Relaxed structures: P4/nmm PrOI(001) on P4mm BaTiO3(100)

5 cells of PrOI(001) on 5 of BaTiO3(100), with [1-20] along [02-1]; the film is strained by −1.6% and −3.1% in the plane and +5.3% along its normal. The learned potential PET-MAD placed the film on the substrate, for up to three pairs of terminations. DFT then relaxed up to 6 Å on each side of the interface, with the rest of the substrate held and the rest of the film rigid, and the same atoms of each slab alone.

The interface (25 Ba, 20 I, 95 O, 20 Pr and 25 Ti atoms), relaxed in r2SCAN+rVV10:
185
Lattice="-7.9523 4.0379 0 -3.9762 -8.0758 0 0 0 51.2" pbc="T T F"
O -3.88 -6.147 6.822
O -9.894 -4.188 6.844
O -5.917 -4.189 6.844
O -7.856 -2.109 6.822
O -3.88 -2.109 6.822
O -9.893 -0.151 6.844
O -5.917 -0.151 6.844
O -1.941 -0.151 6.844
O -7.856 1.929 6.822
O -3.88 1.929 6.822
Ti -6.04 -5.98 6.954
Ti -10.016 -1.942 6.954
Ti -6.04 -1.942 6.954
Ti -2.064 -1.942 6.954
Ti -6.04 2.096 6.954
O -5.942 -6.109 8.834
Ba -7.971 -4.029 8.754
Ba -3.995 -4.029 8.754
O -9.918 -2.072 8.834
O -5.942 -2.072 8.834
O -1.966 -2.072 8.834
Ba -7.971 0.009 8.754
Ba -3.995 0.009 8.754
Ba -0.019 0.009 8.754
O -5.942 1.966 8.834
O -3.928 -6.114 10.822
Ti -6.033 -5.975 10.839
O -9.921 -4.141 10.824
O -5.945 -4.141 10.824
O -7.904 -2.076 10.822
O -3.928 -2.076 10.822
Ti -10.009 -1.937 10.839
Ti -6.033 -1.937 10.839
Ti -2.057 -1.937 10.839
O -9.921 -0.103 10.824
O -5.945 -0.103 10.824
O -1.969 -0.103 10.824
O -7.904 1.962 10.822
O -3.928 1.962 10.822
Ti -6.033 2.101 10.839
Ba -3.976 -8.063 12.807
O -5.964 -6.101 12.807
Ba -7.952 -4.025 12.807
Ba -3.976 -4.025 12.807
O -9.94 -2.064 12.807
O -5.964 -2.063 12.807
O -1.988 -2.063 12.807
Ba -7.952 0.013 12.807
Ba -3.976 0.013 12.807
O -5.964 1.974 12.807
O -3.976 -6.101 14.795
Ti -5.964 -5.989 14.795
O -9.94 -4.123 14.795
O -5.964 -4.123 14.795
O -7.952 -2.064 14.795
O -3.976 -2.063 14.795
Ti -9.94 -1.951 14.795
Ti -5.964 -1.951 14.795
Ti -1.988 -1.951 14.795
O -9.94 -0.085 14.795
O -5.964 -0.085 14.795
O -1.988 -0.085 14.795
O -7.952 1.974 14.795
O -3.976 1.974 14.795
Ti -5.964 2.087 14.795
Ba -3.976 -8.063 16.783
O -5.964 -6.101 16.783
Ba -7.952 -4.025 16.783
Ba -3.976 -4.025 16.783
O -9.94 -2.064 16.783
O -5.964 -2.063 16.783
O -1.988 -2.063 16.783
Ba -7.952 0.013 16.783
Ba -3.976 0.013 16.783
O -5.964 1.974 16.783
O -3.976 -6.101 18.771
Ti -5.964 -5.989 18.771
O -9.94 -4.123 18.771
O -5.964 -4.123 18.771
O -7.952 -2.064 18.771
O -3.976 -2.063 18.771
Ti -9.94 -1.951 18.771
Ti -5.964 -1.951 18.771
Ti -1.988 -1.951 18.771
O -9.94 -0.085 18.771
O -5.964 -0.085 18.771
O -1.988 -0.085 18.771
O -7.952 1.974 18.771
O -3.976 1.974 18.771
Ti -5.964 2.087 18.771
Ba -3.976 -8.066 20.735
O -5.963 -6.104 20.743
Ba -7.952 -4.028 20.732
Ba -3.976 -4.027 20.734
O -9.943 -2.063 20.743
O -5.963 -2.063 20.743
O -1.988 -2.062 20.748
Ba -7.954 0.011 20.734
Ba -3.975 0.012 20.735
O -5.966 1.972 20.744
O -3.977 -6.097 22.77
Ti -5.959 -6.006 22.792
O -9.946 -4.108 22.771
O -5.959 -4.105 22.767
O -7.955 -2.051 22.759
O -3.976 -2.051 22.772
Ti -9.943 -1.965 22.791
Ti -5.963 -1.961 22.788
Ti -1.989 -1.965 22.798
O -9.946 -0.065 22.779
O -5.965 -0.064 22.774
O -1.985 -0.066 22.783
O -7.955 1.978 22.776
O -3.975 1.978 22.767
Ti -5.966 2.068 22.793
Ba -7.951 -4.025 24.606
Ba -3.984 -4.016 24.643
Ba -7.959 0.009 24.643
Ba -3.973 -8.064 24.654
O -5.961 -6.097 24.684
O -9.939 -2.072 24.681
O -5.971 -2.066 24.677
O -1.991 -2.065 24.694
Ba -3.975 0.02 24.651
O -5.96 1.969 24.686
I -5.106 -1.777 28.15
I -2.706 -5.014 28.164
I -8.293 -4.201 28.222
I -1.925 0.651 28.157
I -7.483 1.472 28.17
Pr -5.496 -4.599 30.109
Pr -11.073 -3.793 30.115
Pr -2.322 -2.178 30.101
Pr -7.885 -1.366 30.112
Pr -4.704 1.046 30.111
O -4.309 -6.215 31.327
O -7.09 -5.812 31.332
O -3.909 -3.389 31.334
O -6.693 -2.985 31.326
O -9.477 -2.581 31.333
O -0.732 -0.968 31.334
O -3.512 -0.564 31.328
O -6.296 -0.159 31.334
O -9.08 0.246 31.326
O -5.899 2.666 31.327
Pr -2.717 -5.004 32.558
Pr -8.284 -4.197 32.558
Pr -5.103 -1.774 32.558
Pr -1.922 0.649 32.558
Pr -7.489 1.456 32.558
I -5.501 -4.604 34.488
I -11.068 -3.796 34.488
I -2.32 -2.181 34.488
I -7.887 -1.373 34.488
I -4.706 1.049 34.488
I -2.719 -5.007 37.901
I -8.286 -4.199 37.901
I -5.105 -1.777 37.901
I -1.924 0.646 37.901
I -7.491 1.454 37.901
Pr -5.502 -4.602 39.833
Pr -11.069 -3.794 39.833
Pr -2.321 -2.179 39.833
Pr -7.888 -1.372 39.833
Pr -4.707 1.051 39.833
O -4.306 -6.218 41.088
O -7.09 -5.812 41.09
O -3.909 -3.389 41.09
O -6.692 -2.987 41.088
O -9.476 -2.582 41.09
O -0.728 -0.967 41.09
O -3.511 -0.565 41.088
O -6.295 -0.159 41.09
O -9.077 0.243 41.088
O -5.896 2.666 41.088
Pr -2.715 -5.003 42.34
Pr -8.281 -4.196 42.34
Pr -5.1 -1.773 42.34
Pr -1.919 0.65 42.34
Pr -7.486 1.457 42.34
I -5.499 -4.602 44.307
I -11.066 -3.794 44.307
I -2.318 -2.179 44.307
I -7.885 -1.372 44.307
I -4.704 1.051 44.307

The strained slab of P4/nmm PrOI(001) alone (20 I, 20 O and 20 Pr atoms), relaxed in r2SCAN+rVV10:
60
Lattice="-7.9523 4.0379 0 -3.9762 -8.0758 0 0 0 30.24" pbc="T T F"
I -2.72 -5.004 7.108
I -8.287 -4.196 7.108
I -5.106 -1.774 7.108
I -1.925 0.649 7.108
I -7.491 1.457 7.108
Pr -5.503 -4.6 9.035
Pr -11.07 -3.792 9.035
Pr -2.323 -2.177 9.035
Pr -7.889 -1.369 9.035
Pr -4.708 1.053 9.035
O -4.311 -6.215 10.256
O -7.094 -5.811 10.262
O -3.913 -3.389 10.262
O -6.696 -2.985 10.256
O -9.479 -2.581 10.262
O -0.732 -0.966 10.262
O -3.515 -0.562 10.256
O -6.298 -0.158 10.262
O -9.082 0.246 10.256
O -5.901 2.668 10.256
Pr -2.72 -5.003 11.483
Pr -8.287 -4.196 11.483
Pr -5.106 -1.773 11.483
Pr -1.925 0.649 11.483
Pr -7.492 1.457 11.483
I -5.504 -4.603 13.413
I -11.07 -3.795 13.413
I -2.323 -2.18 13.413
I -7.889 -1.373 13.413
I -4.708 1.05 13.413
I -2.722 -5.006 16.827
I -8.289 -4.199 16.827
I -5.108 -1.776 16.827
I -1.927 0.647 16.827
I -7.493 1.455 16.827
Pr -5.505 -4.601 18.758
Pr -11.071 -3.793 18.758
Pr -2.324 -2.178 18.758
Pr -7.891 -1.371 18.758
Pr -4.71 1.052 18.758
O -4.309 -6.217 20.013
O -7.093 -5.811 20.016
O -3.912 -3.389 20.016
O -6.694 -2.987 20.013
O -9.479 -2.581 20.016
O -0.731 -0.966 20.016
O -3.513 -0.564 20.013
O -6.298 -0.158 20.016
O -9.08 0.244 20.013
O -5.899 2.667 20.013
Pr -2.717 -5.002 21.266
Pr -8.284 -4.195 21.266
Pr -5.103 -1.772 21.266
Pr -1.922 0.651 21.266
Pr -7.489 1.458 21.266
I -5.502 -4.601 23.232
I -11.069 -3.794 23.232
I -2.321 -2.178 23.232
I -7.888 -1.371 23.232
I -4.707 1.052 23.232

The interface (25 Ba, 20 I, 95 O, 20 Pr and 25 Ti atoms), relaxed in r2SCAN+rVV10:
185
Lattice="-7.9523 4.0379 0 -3.9762 -8.0758 0 0 0 50.4" pbc="T T F"
O -5.971 -6.108 6.617
O -9.947 -2.07 6.617
O -5.971 -2.07 6.617
O -1.995 -2.07 6.617
O -5.971 1.968 6.617
Ba -3.967 -8.055 6.662
Ba -7.943 -4.018 6.662
Ba -3.967 -4.018 6.662
Ba -7.943 0.02 6.662
Ba -3.966 0.02 6.662
O -3.985 -6.096 8.527
Ti -5.949 -6.001 8.51
O -9.943 -4.107 8.52
O -5.966 -4.107 8.52
O -7.961 -2.058 8.527
O -3.985 -2.058 8.527
Ti -9.925 -1.964 8.51
Ti -5.949 -1.964 8.51
Ti -1.972 -1.964 8.51
O -9.943 -0.069 8.52
O -5.966 -0.069 8.52
O -1.99 -0.069 8.52
O -7.961 1.98 8.527
O -3.985 1.98 8.527
Ti -5.949 2.074 8.51
Ba -3.973 -8.062 10.567
O -5.966 -6.103 10.557
Ba -7.949 -4.024 10.567
Ba -3.973 -4.024 10.567
O -9.943 -2.065 10.557
O -5.966 -2.065 10.557
O -1.99 -2.065 10.557
Ba -7.949 0.014 10.567
Ba -3.973 0.014 10.567
O -5.966 1.973 10.557
O -3.976 -6.101 12.527
Ti -5.964 -5.989 12.527
O -9.94 -4.123 12.527
O -5.964 -4.123 12.527
O -7.952 -2.064 12.527
O -3.976 -2.063 12.527
Ti -9.94 -1.951 12.527
Ti -5.964 -1.951 12.527
Ti -1.988 -1.951 12.527
O -9.94 -0.085 12.527
O -5.964 -0.085 12.527
O -1.988 -0.085 12.527
O -7.952 1.974 12.527
O -3.976 1.974 12.527
Ti -5.964 2.087 12.527
Ba -3.976 -8.063 14.516
O -5.964 -6.101 14.516
Ba -7.952 -4.025 14.516
Ba -3.976 -4.025 14.516
O -9.94 -2.064 14.516
O -5.964 -2.063 14.516
O -1.988 -2.063 14.516
Ba -7.952 0.013 14.516
Ba -3.976 0.013 14.516
O -5.964 1.974 14.516
O -3.976 -6.101 16.504
Ti -5.964 -5.989 16.504
O -9.94 -4.123 16.504
O -5.964 -4.123 16.504
O -7.952 -2.064 16.504
O -3.976 -2.063 16.504
Ti -9.94 -1.951 16.504
Ti -5.964 -1.951 16.504
Ti -1.988 -1.951 16.504
O -9.94 -0.085 16.504
O -5.964 -0.085 16.504
O -1.988 -0.085 16.504
O -7.952 1.974 16.504
O -3.976 1.974 16.504
Ti -5.964 2.087 16.504
Ba -3.976 -8.063 18.492
O -5.964 -6.101 18.492
Ba -7.952 -4.025 18.492
Ba -3.976 -4.025 18.492
O -9.94 -2.064 18.492
O -5.964 -2.063 18.492
O -1.988 -2.063 18.492
Ba -7.952 0.013 18.492
Ba -3.976 0.013 18.492
O -5.964 1.974 18.492
O -3.934 -6.108 20.476
Ti -6.032 -5.977 20.457
O -9.921 -4.142 20.475
O -5.949 -4.138 20.476
O -7.904 -2.07 20.473
O -3.932 -2.072 20.48
Ti -10.006 -1.93 20.455
Ti -6.029 -1.936 20.466
Ti -2.055 -1.939 20.459
O -9.922 -0.093 20.471
O -5.944 -0.099 20.479
O -1.973 -0.1 20.473
O -7.907 1.963 20.48
O -3.935 1.963 20.473
Ti -6.025 2.098 20.463
O -9.899 -2.07 22.437
O -5.962 -6.116 22.461
Ba -7.96 -4.034 22.534
Ba -4 -4.024 22.547
O -5.941 -2.068 22.487
O -1.964 -2.07 22.475
Ba -0.02 -0.001 22.527
O -5.934 1.958 22.484
Ba -7.956 0.016 22.554
Ba -4.006 0 22.565
Ti -6.035 -5.994 24.332
Ti -10.013 -1.947 24.3
Ti -2.06 -1.944 24.349
O -3.888 -6.147 24.384
O -5.918 -4.204 24.45
O -9.898 -4.149 24.409
Ti -6.058 -1.95 24.38
O -9.899 -0.151 24.416
O -1.932 -0.144 24.446
Ti -6.029 2.129 24.367
O -7.889 -2.111 24.453
O -3.874 -2.115 24.488
O -5.926 -0.17 24.501
O -7.847 1.942 24.484
O -3.89 1.928 24.483
I -4.15 -5.99 27.636
I -6.503 -2.74 27.602
I -3.351 -0.325 27.636
I -8.91 0.476 27.62
I -5.728 2.861 27.615
Pr -6.918 -5.595 29.544
Pr -3.738 -3.157 29.539
Pr -9.31 -2.348 29.543
Pr -0.567 -0.744 29.54
Pr -6.124 0.068 29.541
O -8.115 -3.969 30.748
O -2.548 -4.779 30.765
O -5.332 -4.373 30.768
O -10.896 -3.568 30.763
O -2.151 -1.952 30.777
O -4.936 -1.548 30.768
O -7.719 -1.147 30.767
O -1.752 0.874 30.771
O -4.536 1.281 30.775
O -7.319 1.683 30.767
Pr -4.138 -5.989 31.989
Pr -6.524 -2.759 31.989
Pr -3.343 -0.336 31.989
Pr -8.91 0.471 31.989
Pr -5.729 2.894 31.989
I -6.922 -5.589 33.919
I -3.741 -3.166 33.919
I -9.308 -2.358 33.919
I -0.56 -0.743 33.919
I -6.127 0.065 33.919
I -4.14 -5.992 37.333
I -6.526 -2.762 37.333
I -3.345 -0.339 37.333
I -8.912 0.469 37.333
I -5.731 2.892 37.333
Pr -6.923 -5.587 39.264
Pr -3.742 -3.164 39.264
Pr -9.309 -2.356 39.264
Pr -0.561 -0.741 39.264
Pr -6.128 0.066 39.264
O -2.546 -4.78 40.52
O -5.33 -4.374 40.522
O -8.113 -3.972 40.52
O -10.897 -3.567 40.522
O -2.15 -1.952 40.522
O -4.932 -1.55 40.52
O -7.716 -1.144 40.522
O -1.751 0.873 40.52
O -4.535 1.279 40.522
O -7.318 1.681 40.52
Pr -4.136 -5.988 41.772
Pr -6.521 -2.758 41.772
Pr -3.341 -0.335 41.772
Pr -8.907 0.473 41.772
Pr -5.726 2.895 41.772
I -6.921 -5.587 43.739
I -3.74 -3.164 43.739
I -9.306 -2.357 43.739
I -0.559 -0.741 43.739
I -6.125 0.066 43.739
